Relaxed structures: amorphous Co70B22C8

A learned potential made each cell by melting and quenching, and DFT then relaxed it at 0 K.

A cell of the glass, with its volume free (22 B, 8 C and 70 Co atoms), relaxed in r2SCAN:
100
Lattice="9.7369 0 0 0 9.7369 0 0 0 9.7369" pbc="T T T"
Co 7.539 7.914 0.118
Co 0.072 8.925 0.178
Co 4.06 5.635 0.343
B 6.337 2.265 0.351
Co 2.003 3.62 0.603
B 6.102 6.251 0.558
Co 7.793 0.73 0.817
B 5.676 0.669 0.932
Co 8.026 5.578 0.884
Co 0.96 5.952 0.918
Co 5.227 8.382 0.948
Co 4.324 2.433 0.98
Co 7.967 3.19 1.045
B 9.175 7.237 1.086
Co 2.137 0.782 1.448
B 3.279 8.781 1.507
C 0.48 0.069 1.794
B 3.597 4.151 1.859
Co 5.675 4.668 2.034
Co 1.452 8.129 2.084
Co 9.602 1.804 2.176
Co 0.071 4.149 2.169
Co 8.759 8.8 2.331
Co 6.342 2.057 2.441
Co 2.953 6.061 2.423
Co 6.55 6.967 2.424
Co 4.278 0.56 2.606
B 7.801 4.535 2.609
Co 6.503 9.359 2.74
C 1.129 6.391 2.779
Co 2.196 2.903 2.892
B 4.609 3.025 2.9
Co 8.905 6.459 3.11
Co 4.272 7.877 3.061
B 8.041 2.899 3.296
B 2.569 1.037 3.568
C 7.675 7.995 3.6
Co 0.822 0.169 3.728
B 6.879 5.474 3.677
B 5.217 6.021 3.768
Co 8.14 0.997 3.93
Co 3.665 4.535 3.96
Co 1.035 5.072 4.113
C 5.09 9.327 4.063
Co 0.136 2.706 4.312
Co 6.071 3.611 4.336
Co 1.338 7.495 4.383
Co 3.908 2.183 4.532
Co 8.402 4.58 4.652
Co 5.962 1.08 4.863
B 2.064 3.596 4.897
Co 6.328 8.176 4.895
Co 8.904 8.5 4.913
Co 3.388 9.42 4.872
Co 4.147 6.864 5.231
B 9.521 0.782 5.385
Co 1.786 1.657 5.498
B 4.718 4.824 5.542
Co 6.415 5.811 5.553
C 2.558 7.762 5.714
Co 7.959 2.581 5.895
Co 9.406 6.438 5.938
Co 2.175 5.828 6.092
Co 1.321 9.168 6.18
B 4.804 2.017 6.344
Co 3.354 3.525 6.393
Co 0.573 3.988 6.41
Co 7.719 0.147 6.491
B 5.446 7.34 6.629
Co 5.864 3.698 6.843
Co 5.297 9.468 6.794
B 6.402 1.622 6.88
Co 3.262 0.968 7.12
Co 7.416 7.509 7.149
Co 9.691 1.362 7.243
Co 8.073 4.827 7.269
C 0.667 5.659 7.321
Co 3.374 8.135 7.325
Co 4.282 5.575 7.396
C 9.011 3.132 7.51
B 6.266 5.713 7.541
Co 9.438 8.616 7.579
Co 1.748 2.72 8.024
Co 7.663 2.193 8.419
Co 1.666 0.173 8.525
Co 5.164 1.903 8.453
Co 2.032 5.446 8.565
C 3.512 6.767 8.612
B 8.537 0.298 8.671
Co 3.767 3.675 8.712
Co 9.383 6.532 8.675
Co 5.392 7.289 8.654
Co 6.447 9.647 8.74
B 7.313 6.152 8.828
Co 9.554 4.086 9.134
Co 6.169 4.314 9.223
B 2.811 1.801 9.446
Co 3.909 0.116 9.466
Co 0.217 1.769 9.661
Co 2.437 7.822 9.661

A cell of the glass, with its volume free (22 B, 8 C and 70 Co atoms), relaxed in r2SCAN:
100
Lattice="9.7098 0 0 0 9.7098 0 0 0 9.7098" pbc="T T T"
B 6.097 5.866 0.15
C 4.58 9.312 0.094
Co 0.501 8.971 0.207
Co 7.566 4.249 0.343
Co 9.632 5.933 0.366
Co 5.868 7.906 0.401
Co 1.343 2.777 0.533
Co 7.804 0.069 0.643
B 0.06 1.164 0.553
Co 5.94 2.483 0.788
Co 4.028 6.014 0.801
Co 3.723 1.226 0.886
Co 3.656 3.577 0.938
B 9.566 4.005 0.905
B 5.637 4.529 1.213
Co 3.507 8.372 1.303
Co 5.637 0.175 1.736
Co 1.736 0.582 1.804
Co 8.518 2.243 1.779
Co 1.516 7.28 1.821
Co 1.735 4.889 1.87
Co 7.042 6.154 1.857
Co 8.804 7.865 1.891
B 9.395 0.282 2.049
B 6.839 8.294 2.112
C 6.705 1.667 2.426
B 3.788 0.128 2.664
Co 2.384 2.669 2.699
Co 9.044 5.129 2.673
Co 6.798 3.588 2.819
B 3.106 6.289 2.836
Co 4.424 4.655 2.874
Co 5.071 7.213 2.861
Co 4.724 2.111 2.957
Co 7.66 0.226 3.165
C 8.872 3.281 3.298
Co 0.805 8.898 3.405
B 9.259 6.971 3.577
Co 0.062 1.646 3.726
C 2.556 4.899 3.698
Co 3.119 8.151 3.8
Co 7.356 7.548 3.915
Co 0.883 3.936 4.125
Co 6.4 5.517 4.148
Co 5.225 9.466 4.138
Co 3.008 0.902 4.219
C 5.432 3.636 4.176
Co 1.36 6.403 4.222
Co 6.303 1.898 4.728
B 1.669 2.234 4.823
Co 3.438 3.403 4.773
Co 3.843 5.844 4.904
Co 8.157 3.475 5.001
B 7.091 9.096 5.027
Co 9.339 8.191 5.176
Co 8.719 5.814 5.342
B 1.727 8.121 5.36
Co 1.155 0.339 5.53
Co 8.42 0.742 5.47
B 4.49 1.14 5.572
Co 5.362 7.527 5.582
Co 5.617 4.223 5.914
B 6.64 5.974 6.139
B 0.792 6.811 6.132
Co 3.342 9.096 6.08
Co 0.325 2.547 6.344
Co 1.236 4.834 6.385
Co 6.052 0.108 6.544
Co 2.745 1.864 6.533
C 9.095 4.237 6.519
Co 7.574 7.792 6.553
B 4.733 5.884 6.798
Co 2.772 6.826 6.773
C 9.704 0.629 6.901
Co 7.429 2.208 6.928
Co 5.124 2.405 7.131
Co 3.429 4.317 7.053
B 4.214 0.656 7.397
Co 7.498 4.581 7.409
Co 0.839 8.535 7.407
Co 9.37 6.249 7.655
B 1.716 3.167 7.839
Co 8.228 0.107 7.916
Co 6.132 6.576 8.04
Co 4.488 8.347 8.065
B 6.561 8.554 8.173
Co 0.874 1.293 8.387
B 3.929 6.153 8.386
Co 9.675 3.963 8.457
B 6.519 2.952 8.593
Co 3.397 2.45 8.693
Co 5.154 4.389 8.819
Co 2.758 9.7 8.813
Co 5.815 0.713 8.877
C 0.362 7.424 8.916
B 7.777 5.806 8.968
Co 8.289 2.145 9.127
Co 2.26 4.823 9.089
Co 2.25 7.266 9.161
Co 8.156 7.724 9.167

A cell of the glass, with its volume free (22 B, 8 C and 70 Co atoms), relaxed in r2SCAN:
100
Lattice="9.7323 0 0 0 9.7323 0 0 0 9.7323" pbc="T T T"
Co 3.182 0.284 0.045
B 2.692 3.161 0.204
Co 2.328 5.979 0.291
Co 6.192 1.438 0.425
Co 7.937 6.049 0.465
Co 0.888 2.303 0.659
B 0.184 5.115 0.658
Co 6.549 3.903 0.823
B 4.206 6.649 0.867
Co 5.052 8.556 0.942
Co 4.213 4.254 1.16
Co 7.277 8.058 1.403
Co 0.801 0.036 1.463
Co 2.718 8.061 1.544
B 8.597 0.28 1.726
Co 3.071 1.996 1.808
Co 1.628 4.275 1.756
B 3.776 0.06 2.014
Co 8.012 2.318 1.95
Co 5.906 6.149 1.998
Co 0.409 6.567 1.999
C 6.186 2.041 2.185
Co 8.551 4.622 2.223
C 1.306 1.616 2.382
C 1.127 8.283 2.484
Co 6.845 0.231 2.588
B 8.046 6.641 2.597
Co 3.278 5.9 2.687
C 4.91 4.896 2.922
Co 9.043 8.527 2.986
Co 6.251 3.625 3.242
Co 4.851 1.326 3.275
Co 2.261 0.244 3.496
Co 9.467 1.255 3.505
C 2.087 4.511 3.523
Co 4.34 8.433 3.469
Co 1.655 2.709 3.825
B 8.429 3.212 3.823
Co 3.844 3.699 3.836
Co 6.778 7.774 3.87
B 9.24 6.59 3.973
Co 0.252 4.679 4.119
C 3.194 7.007 4.134
Co 1.356 7.614 4.229
Co 7.575 5.425 4.32
Co 5.008 6.105 4.435
B 5.835 9.618 4.357
B 7.75 9.642 4.38
B 3.27 1.85 4.503
Co 6.928 1.796 4.691
B 4.969 2.388 4.969
B 0.056 2.619 4.998
B 0.54 9.421 4.952
Co 2.512 5.461 5.081
B 5.293 8.076 5.282
Co 8.758 8.114 5.291
B 2.192 9.152 5.489
Co 4.057 0.342 5.566
Co 8.84 0.905 5.813
Co 5.945 3.998 5.801
Co 3.412 7.656 5.844
Co 1.576 1.309 5.877
Co 8.382 3.698 5.896
Co 9.452 5.943 6.118
Co 6.685 6.629 6.186
Co 6.665 9.174 6.172
Co 3.512 2.88 6.288
Co 1.173 3.783 6.376
B 7.498 2.123 6.677
C 2.939 4.591 6.719
Co 0.981 7.893 6.669
Co 5.603 1.712 6.845
Co 4.48 5.788 6.878
B 5.082 7.957 7.048
C 6.042 4.972 7.431
B 3.746 1.251 7.5
Co 2.129 6.121 7.546
Co 8.431 7.826 7.478
Co 2.635 9.369 7.519
B 9.422 4.47 7.582
Co 0.197 0.041 7.684
Co 9.376 2.395 7.734
Co 7.467 0.591 7.998
Co 7.741 5.445 7.954
Co 2.06 2.011 8.212
Co 6.706 3.26 8.241
Co 5.095 9.651 8.34
Co 3.565 4.349 8.515
Co 6.466 7.678 8.638
Co 0.108 6.357 8.72
Co 3.884 7.496 8.713
Co 1.185 4.173 8.891
Co 4.433 2.33 9.088
Co 5.512 5.589 9.225
Co 1.54 8.162 9.217
B 1.117 0.554 9.305
Co 8.679 3.661 9.635
Co 8.897 8.539 9.616
Co 8.763 1.177 9.708
B 6.764 9.363 9.676

A cell of the glass, with its volume free (22 B, 8 C and 70 Co atoms), relaxed in r2SCAN:
100
Lattice="9.7153 0 0 0 9.7153 0 0 0 9.7153" pbc="T T T"
Co 2.129 1.778 0.237
Co 7.786 4.475 0.159
C 1.882 5.964 0.215
Co 1.375 7.79 0.181
Co 3.402 9.303 0.479
Co 5.352 3.654 0.571
B 8.147 1.346 0.897
B 6.043 5.608 0.944
Co 0.083 0.187 1.019
Co 0.174 5.634 1.062
B 0.953 3.41 1.207
Co 7.361 9.177 1.385
B 5.237 0.026 1.53
Co 3.04 3.51 1.484
Co 5.368 7.584 1.545
Co 6.378 1.792 1.74
Co 7.712 6.594 1.814
C 2.058 8.519 1.788
B 2.165 0.383 1.924
Co 8.824 3.16 1.927
B 9.193 8.083 1.909
Co 2.523 6.644 1.969
Co 3.953 1.474 2.317
Co 4.507 5.174 2.285
B 5.036 3.19 2.532
Co 6.778 4.309 2.479
Co 1.232 1.984 2.563
B 8.796 5.024 2.689
Co 3.701 8.877 2.867
Co 8.432 1.08 2.994
Co 1.387 4.532 2.955
B 6.137 6.275 3.088
Co 0.761 9.215 3.143
Co 0.16 6.73 3.327
Co 5.926 0.084 3.472
C 2.983 5.422 3.485
Co 8.104 8.498 3.55
B 6.456 2.018 3.745
B 0.156 3.085 3.779
Co 4.292 6.936 3.77
Co 3.681 3.531 4.002
Co 2.602 0.881 4.197
B 4.68 1.587 4.326
Co 7.989 3.201 4.27
B 9.695 4.797 4.339
Co 7.818 5.661 4.309
Co 2.197 7.783 4.412
Co 6.318 7.656 4.794
Co 5.522 5.187 4.861
Co 0.216 1.48 5.007
Co 7.6 0.877 5.182
B 8.363 7.307 5.205
Co 1.513 3.66 5.327
Co 0.051 8.638 5.265
Co 4.383 9.29 5.281
Co 3.066 5.584 5.401
Co 5.929 2.866 5.532
C 7.123 4.382 5.609
B 4.72 6.858 5.725
C 6.252 9.355 5.668
C 1.918 1.865 5.754
Co 0.456 6.187 5.814
B 4.281 3.958 6
Co 3.729 1.946 6.11
C 1.476 7.735 6.147
Co 8.983 4.2 6.176
Co 1.87 0.053 6.417
Co 7.2 6.284 6.646
Co 7.785 8.708 6.634
B 9.385 0.305 6.746
Co 3.232 7.728 6.698
Co 8.291 2.029 7.082
Co 6.011 0.97 7.163
B 0.935 4.599 7.205
Co 5.561 8.098 7.164
Co 0.998 2.39 7.372
Co 2.894 4.082 7.377
Co 4.81 5.651 7.359
Co 7.083 4.083 7.547
Co 0.25 8.049 7.623
Co 3.864 0.13 7.841
Co 5.007 3.088 7.874
Co 1.938 6.269 7.978
C 8.093 7.411 7.952
B 9.134 3.724 8.142
Co 9.089 5.759 8.256
B 2.37 8.539 8.368
Co 1.026 0.326 8.622
Co 8.304 0.21 8.72
B 5.898 4.95 8.925
Co 4.149 7.494 8.957
Co 6.958 2.166 9.126
Co 6.604 6.809 9.09
B 3.397 3.256 9.163
Co 1.401 4.213 9.221
Co 5.858 9.296 9.313
Co 9.483 2.346 9.511
Co 4.594 1.561 9.624
Co 3.676 5.307 9.62
Co 8.737 7.773 9.704
